Relaxed structures: F-43m AlSb(110) on P-3m1 MgCl2(0001)

5 cells of AlSb(110) on 12 of MgCl2(0001), with [1-1-1] along [11-20]; the film is strained by +1.6% and −0.5% in the plane and −0.2% along its normal. The learned potential PET-MAD placed the film on the substrate, for up to three pairs of terminations. DFT then relaxed up to 6 Å on each side of the interface, with the rest of the substrate held and the rest of the film rigid, and the same atoms of each slab alone.

The interface (55 Al, 96 Cl, 48 Mg and 55 Sb atoms), relaxed in r2SCAN+rVV10:
254
Lattice="-10.8443 0 0 3.6148 -12.5219 0 0 0 60.48" pbc="T T F"
Cl -5.426 -11.482 7.263
Cl -1.811 -11.482 7.263
Cl 1.804 -11.482 7.263
Cl -7.233 -8.352 7.263
Cl -3.618 -8.352 7.263
Cl -0.004 -8.352 7.263
Cl -9.04 -5.221 7.263
Cl -5.426 -5.221 7.263
Cl -1.811 -5.221 7.263
Cl -7.233 -2.091 7.263
Cl -3.618 -2.091 7.263
Cl -0.004 -2.091 7.263
Mg -5.429 -9.396 8.641
Mg -1.814 -9.396 8.641
Mg 1.801 -9.396 8.641
Mg -7.236 -6.266 8.641
Mg -3.621 -6.266 8.641
Mg -0.006 -6.266 8.641
Mg -9.043 -3.135 8.641
Mg -5.429 -3.135 8.641
Mg -1.814 -3.135 8.641
Mg -7.236 -0.005 8.641
Mg -3.621 -0.005 8.641
Mg -0.006 -0.005 8.641
Cl -7.234 -10.44 10.005
Cl -3.62 -10.44 10.005
Cl -0.005 -10.44 10.005
Cl -5.427 -7.309 10.005
Cl -1.812 -7.309 10.005
Cl 1.802 -7.309 10.005
Cl -7.234 -4.178 10.005
Cl -3.62 -4.178 10.005
Cl -0.005 -4.178 10.005
Cl -9.042 -1.048 10.005
Cl -5.427 -1.048 10.005
Cl -1.812 -1.048 10.005
Cl -5.422 -11.478 13.099
Cl -1.807 -11.478 13.099
Cl 1.807 -11.478 13.099
Cl -7.229 -8.348 13.099
Cl -3.615 -8.348 13.099
Cl 0 -8.348 13.099
Cl -9.037 -5.218 13.099
Cl -5.422 -5.218 13.099
Cl -1.807 -5.218 13.099
Cl -7.229 -2.087 13.099
Cl -3.615 -2.087 13.099
Cl 0 -2.087 13.099
Mg -5.422 -9.391 14.465
Mg -1.807 -9.391 14.465
Mg 1.807 -9.391 14.465
Mg -7.23 -6.261 14.465
Mg -3.615 -6.261 14.465
Mg 0 -6.261 14.465
Mg -9.037 -3.13 14.465
Mg -5.422 -3.13 14.465
Mg -1.807 -3.13 14.465
Mg -7.229 0 14.465
Mg -3.615 0 14.465
Mg 0 0 14.465
Cl -7.23 -10.435 15.831
Cl -3.615 -10.435 15.831
Cl 0 -10.435 15.831
Cl -5.422 -7.304 15.831
Cl -1.807 -7.304 15.831
Cl 1.807 -7.304 15.831
Cl -7.229 -4.174 15.831
Cl -3.615 -4.174 15.831
Cl 0 -4.174 15.831
Cl -9.037 -1.044 15.831
Cl -5.422 -1.044 15.831
Cl -1.807 -1.044 15.831
Cl -5.422 -11.478 18.943
Cl -1.807 -11.478 18.943
Cl 1.807 -11.478 18.943
Cl -7.229 -8.348 18.943
Cl -3.615 -8.348 18.943
Cl 0 -8.348 18.943
Cl -9.037 -5.218 18.943
Cl -5.422 -5.218 18.943
Cl -1.807 -5.218 18.943
Cl -7.229 -2.087 18.943
Cl -3.615 -2.087 18.943
Cl 0 -2.087 18.943
Mg -5.422 -9.391 20.309
Mg -1.807 -9.391 20.309
Mg 1.807 -9.391 20.309
Mg -7.23 -6.261 20.309
Mg -3.615 -6.261 20.309
Mg 0 -6.261 20.309
Mg -9.037 -3.13 20.309
Mg -5.422 -3.13 20.309
Mg -1.807 -3.13 20.309
Mg -7.229 0 20.309
Mg -3.615 0 20.309
Mg 0 0 20.309
Cl -7.23 -10.435 21.675
Cl -3.615 -10.435 21.675
Cl 0 -10.435 21.675
Cl -5.422 -7.304 21.675
Cl -1.807 -7.304 21.675
Cl 1.807 -7.304 21.675
Cl -7.229 -4.174 21.675
Cl -3.615 -4.174 21.675
Cl 0 -4.174 21.675
Cl -9.037 -1.044 21.675
Cl -5.422 -1.044 21.675
Cl -1.807 -1.044 21.675
Cl -5.418 -11.479 24.733
Cl 1.791 -11.486 24.736
Cl -7.235 -8.355 24.732
Cl -0.022 -8.354 24.742
Cl -9.034 -5.223 24.718
Cl -7.213 -2.09 24.749
Cl -0.027 -2.097 24.724
Cl -1.814 -11.483 24.772
Cl -3.61 -8.349 24.765
Cl -5.422 -5.217 24.766
Cl -1.829 -5.224 24.758
Cl -3.627 -2.09 24.772
Mg -5.428 -9.404 26.107
Mg -1.815 -9.395 26.147
Mg 1.805 -9.39 26.099
Mg -7.241 -6.264 26.108
Mg -3.624 -6.265 26.149
Mg -0.006 -6.267 26.095
Mg -9.039 -3.136 26.075
Mg -1.817 -3.133 26.133
Mg -7.238 -0.003 26.13
Mg -3.619 -0.003 26.14
Mg -0.014 -0.007 26.086
Mg -5.427 -3.137 26.151
Cl -9.065 -1.055 27.438
Cl -7.235 -10.45 27.473
Cl -3.63 -10.441 27.513
Cl 0.018 -10.425 27.481
Cl -5.449 -7.328 27.477
Cl -1.807 -7.302 27.52
Cl 1.794 -7.298 27.464
Cl -7.25 -4.179 27.499
Cl -3.616 -4.177 27.519
Cl 0.017 -4.184 27.451
Cl -5.433 -1.047 27.522
Cl -1.807 -1.042 27.504
Sb -0.957 -11.34 31.017
Sb -8.174 -8.836 31.006
Sb -4.563 -6.314 31.014
Sb -0.96 -3.804 31.02
Sb -8.164 -1.317 31.033
Al 1.582 -11.122 31.781
Al -5.639 -8.611 31.777
Al -2.029 -6.103 31.781
Al -9.264 -3.603 31.784
Al -5.635 -1.107 31.802
Al -1.749 -10.275 33.346
Al 1.868 -7.774 33.336
Al -5.362 -5.269 33.349
Sb -4.443 -10.265 33.446
Sb -0.827 -7.763 33.44
Sb -8.059 -5.261 33.442
Al -1.746 -2.763 33.359
Al -8.978 -0.255 33.351
Sb -0.829 -0.25 33.448
Sb -4.437 -2.761 33.46
Sb -0.86 -11.483 35.58
Al 1.838 -11.493 35.615
Sb -8.091 -8.979 35.576
Al -5.393 -8.991 35.615
Sb -4.474 -6.479 35.581
Al -1.775 -6.489 35.612
Al -9.004 -3.985 35.613
Sb -0.856 -3.976 35.585
Sb -8.09 -1.468 35.582
Al -5.394 -1.475 35.618
Al -1.771 -10.25 37.772
Sb -4.463 -10.248 37.771
Sb -0.848 -7.743 37.771
Al 1.843 -7.746 37.772
Sb -8.078 -5.239 37.771
Al -5.386 -5.242 37.772
Sb -4.463 -2.734 37.771
Al -1.771 -2.737 37.772
Al -9.001 -0.233 37.772
Sb -0.848 -0.23 37.771
Sb -0.848 -11.5 39.947
Al 1.843 -11.503 39.947
Sb -8.078 -8.995 39.947
Al -5.386 -8.998 39.947
Sb -4.463 -6.491 39.947
Al -1.771 -6.494 39.947
Al -9.001 -3.99 39.947
Sb -0.848 -3.986 39.947
Sb -8.078 -1.482 39.947
Al -5.386 -1.485 39.947
Al -1.771 -10.25 42.122
Sb -4.463 -10.248 42.122
Sb -0.848 -7.743 42.122
Al 1.843 -7.746 42.122
Sb -8.078 -5.239 42.122
Al -5.386 -5.242 42.122
Sb -4.463 -2.734 42.122
Al -1.771 -2.737 42.122
Al -9.001 -0.233 42.122
Sb -0.848 -0.23 42.122
Sb -0.848 -11.5 44.298
Al 1.843 -11.503 44.298
Sb -8.078 -8.995 44.298
Al -5.386 -8.998 44.298
Sb -4.463 -6.491 44.298
Al -1.771 -6.494 44.298
Al -9.001 -3.99 44.298
Sb -0.848 -3.986 44.298
Sb -8.078 -1.482 44.298
Al -5.386 -1.485 44.298
Al -1.771 -10.25 46.473
Sb -4.463 -10.248 46.473
Sb -0.848 -7.743 46.473
Al 1.843 -7.746 46.473
Sb -8.078 -5.239 46.473
Al -5.386 -5.242 46.473
Sb -4.463 -2.734 46.473
Al -1.771 -2.737 46.473
Al -9.001 -0.233 46.473
Sb -0.848 -0.23 46.473
Al 1.828 -11.493 48.628
Al -5.401 -8.989 48.628
Al -1.786 -6.484 48.628
Al -9.016 -3.98 48.628
Al -5.401 -1.475 48.628
Sb -0.869 -11.485 48.666
Sb -8.098 -8.98 48.666
Sb -4.484 -6.476 48.666
Sb -0.869 -3.972 48.666
Sb -8.098 -1.467 48.666
Sb -4.455 -10.269 50.785
Sb -0.84 -7.765 50.785
Sb -8.07 -5.26 50.785
Sb -4.455 -2.756 50.785
Sb -0.84 -0.252 50.785
Al -1.761 -10.277 50.909
Al 1.853 -7.773 50.909
Al -5.376 -5.269 50.909
Al -1.761 -2.764 50.909
Al -8.991 -0.26 50.909
Al 1.573 -11.109 52.44
Al -5.657 -8.605 52.44
Al -2.042 -6.1 52.44
Al -9.271 -3.596 52.44
Al -5.657 -1.092 52.44
Sb -0.951 -11.339 53.227
Sb -8.18 -8.835 53.227
Sb -4.565 -6.33 53.227
Sb -0.951 -3.826 53.227
Sb -8.18 -1.321 53.227

The strained slab of F-43m AlSb(110) alone (55 Al and 55 Sb atoms), relaxed in r2SCAN+rVV10:
110
Lattice="-10.8443 0 0 3.6148 -12.5219 0 0 0 35.84" pbc="T T F"
Sb -0.95 -11.341 6.818
Sb -8.18 -8.837 6.819
Sb -4.565 -6.332 6.817
Sb -0.95 -3.829 6.817
Sb -8.179 -1.325 6.817
Al 1.57 -11.107 7.611
Al -5.66 -8.601 7.611
Al -2.045 -6.098 7.611
Al -9.274 -3.593 7.611
Al -5.66 -1.089 7.611
Al -1.757 -10.271 9.135
Al 1.858 -7.766 9.135
Al -5.371 -5.262 9.133
Al -1.757 -2.758 9.133
Al -8.986 -0.254 9.135
Sb -4.452 -10.266 9.26
Sb -0.836 -7.761 9.259
Sb -8.066 -5.256 9.259
Sb -4.451 -2.752 9.259
Sb -0.837 -0.248 9.26
Sb -0.864 -11.483 11.377
Al 1.83 -11.488 11.416
Sb -8.092 -8.978 11.376
Al -5.399 -8.982 11.415
Sb -4.478 -6.472 11.376
Al -1.784 -6.479 11.415
Al -9.014 -3.975 11.415
Sb -0.864 -3.968 11.376
Sb -8.093 -1.466 11.377
Al -5.399 -1.471 11.415
Sb -4.466 -10.25 13.567
Al -1.775 -10.253 13.567
Sb -0.851 -7.746 13.567
Al 1.84 -7.749 13.567
Sb -8.081 -5.241 13.567
Al -5.389 -5.244 13.567
Sb -4.466 -2.737 13.567
Al -1.775 -2.74 13.567
Al -9.004 -0.235 13.567
Sb -0.851 -0.233 13.567
Sb -0.851 -11.502 15.742
Al 1.84 -11.505 15.743
Sb -8.081 -8.998 15.742
Al -5.389 -9.001 15.743
Sb -4.466 -6.494 15.742
Al -1.775 -6.496 15.743
Al -9.004 -3.992 15.743
Sb -0.851 -3.989 15.742
Sb -8.081 -1.485 15.742
Al -5.389 -1.488 15.743
Sb -4.466 -10.25 17.918
Al -1.775 -10.253 17.918
Sb -0.851 -7.746 17.918
Al 1.84 -7.749 17.918
Sb -8.081 -5.241 17.918
Al -5.389 -5.244 17.918
Sb -4.466 -2.737 17.918
Al -1.775 -2.74 17.918
Al -9.004 -0.235 17.918
Sb -0.851 -0.233 17.918
Sb -0.851 -11.502 20.093
Al 1.84 -11.505 20.094
Sb -8.081 -8.998 20.093
Al -5.389 -9.001 20.094
Sb -4.466 -6.494 20.093
Al -1.775 -6.496 20.094
Al -9.004 -3.992 20.094
Sb -0.851 -3.989 20.093
Sb -8.081 -1.485 20.093
Al -5.389 -1.488 20.094
Sb -4.466 -10.25 22.269
Al -1.775 -10.253 22.269
Sb -0.851 -7.746 22.269
Al 1.84 -7.749 22.269
Sb -8.081 -5.241 22.269
Al -5.389 -5.244 22.269
Sb -4.466 -2.737 22.269
Al -1.775 -2.74 22.269
Al -9.004 -0.235 22.269
Sb -0.851 -0.233 22.269
Al 1.825 -11.495 24.424
Al -5.405 -8.991 24.424
Al -1.79 -6.487 24.424
Al -9.019 -3.982 24.424
Al -5.405 -1.478 24.424
Sb -0.872 -11.487 24.462
Sb -8.102 -8.983 24.462
Sb -4.487 -6.479 24.462
Sb -0.872 -3.974 24.462
Sb -8.102 -1.47 24.462
Sb -4.458 -10.272 26.581
Sb -0.844 -7.767 26.581
Sb -8.073 -5.263 26.581
Sb -4.458 -2.759 26.581
Sb -0.844 -0.254 26.581
Al -1.765 -10.28 26.705
Al 1.85 -7.776 26.705
Al -5.379 -5.271 26.705
Al -1.765 -2.767 26.705
Al -8.994 -0.262 26.705
Al 1.57 -11.112 28.235
Al -5.66 -8.607 28.235
Al -2.045 -6.103 28.235
Al -9.275 -3.599 28.235
Al -5.66 -1.094 28.235
Sb -0.954 -11.342 29.023
Sb -8.184 -8.837 29.023
Sb -4.569 -6.333 29.023
Sb -0.954 -3.828 29.023
Sb -8.184 -1.324 29.023
